Relaxed crystal structures

Nb2CoSi2 (C2/m), relaxed in r2SCAN:
{"group": "C2/m", "cell": {"a": 9.655, "b": 3.677, "c": 9.101, "beta": 118.85}, "sites": [["Nb", "4i", -0.0141, 0, 0.3214], ["Nb", "4i", 0.1913, 0, 0.1035], ["Co", "4i", 0.285, 0, 0.6324], ["Si", "4i", 0.3569, 0, 0.432], ["Si", "4i", 0.4828, 0, 0.1197]]}

Nb2CoSi2 (Immm), relaxed in r2SCAN:
{"group": "Immm", "cell": {"a": 3.595, "b": 5.021, "c": 7.777}, "sites": [["Nb", "4i", 0, 0, 0.2984], ["Co", "2b", 0, 0.5, 0.5], ["Si", "4g", 0, 0.2631, 0]]}

TiMoCoSi2 (Imm2), relaxed in r2SCAN:
{"group": "Imm2", "cell": {"a": 3.541, "b": 4.971, "c": 7.52}, "sites": [["Ti", "2a", 0, 0, 0.299], ["Mo", "2a", 0, 0, 0.7008], ["Co", "2b", 0, 0.5, 0.502], ["Si", "4d", 0, 0.2648, 0.001]]}

YReCoSi2 (P4/nmm), relaxed in r2SCAN:
{"group": "P4/nmm", "origin": 2, "cell": {"a": 3.958, "c": 10.062}, "sites": [["Y", "2c", 0.25, 0.25, 0.2314], ["Co", "2a", 0.75, 0.25, 0], ["Re", "2b", 0.75, 0.25, 0.5], ["Si", "2c", 0.25, 0.25, 0.8887], ["Si", "2c", 0.25, 0.25, 0.6439]]}

CaCoRuSi2 (P4/nmm), relaxed in r2SCAN:
{"group": "P4/nmm", "origin": 2, "cell": {"a": 4.047, "c": 9.762}, "sites": [["Ca", "2c", 0.25, 0.25, 0.2425], ["Co", "2a", 0.75, 0.25, 0], ["Ru", "2b", 0.75, 0.25, 0.5], ["Si", "2c", 0.25, 0.25, 0.8897], ["Si", "2c", 0.25, 0.25, 0.6219]]}

CaCoRuSi2 (I-4m2), relaxed in r2SCAN:
{"group": "I-4m2", "cell": {"a": 4.028, "c": 9.799}, "sites": [["Ca", "2a", 0, 0, 0], ["Co", "2c", 0, 0.5, 0.25], ["Ru", "2d", 0, 0.5, 0.75], ["Si", "4e", 0, 0, 0.3661]]}

CaFeCoSi2 (I-4m2), relaxed in r2SCAN:
{"group": "I-4m2", "cell": {"a": 3.921, "c": 9.856}, "sites": [["Ca", "2a", 0, 0, 0], ["Co", "2c", 0, 0.5, 0.25], ["Fe", "2d", 0, 0.5, 0.75], ["Si", "4e", 0, 0, 0.3662]]}

TaNb3Co2Si4 (Pmm2), relaxed in r2SCAN:
{"group": "Pmm2", "cell": {"a": 3.59, "b": 5.015, "c": 7.763}, "sites": [["Ta", "1a", 0, 0, 0.2984], ["Nb", "1a", 0, 0, 0.7019], ["Nb", "1d", 0.5, 0.5, 0.7991], ["Nb", "1d", 0.5, 0.5, 0.2026], ["Co", "1b", 0, 0.5, 0.4986], ["Co", "1c", 0.5, 0, 0.0035], ["Si", "2g", 0, 0.2634, 0.0004], ["Si", "2h", 0.5, 0.7633, 0.5007]]}

CaCoRuSi2 (Cmme), relaxed in r2SCAN:
{"group": "Cmme", "cell": {"a": 9.786, "b": 5.728, "c": 5.675}, "sites": [["Ca", "4g", 0, 0.25, 0.2497], ["Co", "4a", 0.25, 0, 0], ["Ru", "4b", 0.25, 0, 0.5], ["Si", "8n", 0.3651, 0.25, 0.2401]]}

CaCoRuSi2 (P4/nmm), relaxed in r2SCAN:
{"group": "P4/nmm", "origin": 2, "cell": {"a": 4.087, "c": 9.397}, "sites": [["Ca", "2c", 0.25, 0.25, 0.2489], ["Si", "2a", 0.75, 0.25, 0], ["Ru", "2b", 0.75, 0.25, 0.5], ["Co", "2c", 0.25, 0.25, 0.883], ["Si", "2c", 0.25, 0.25, 0.6295]]}
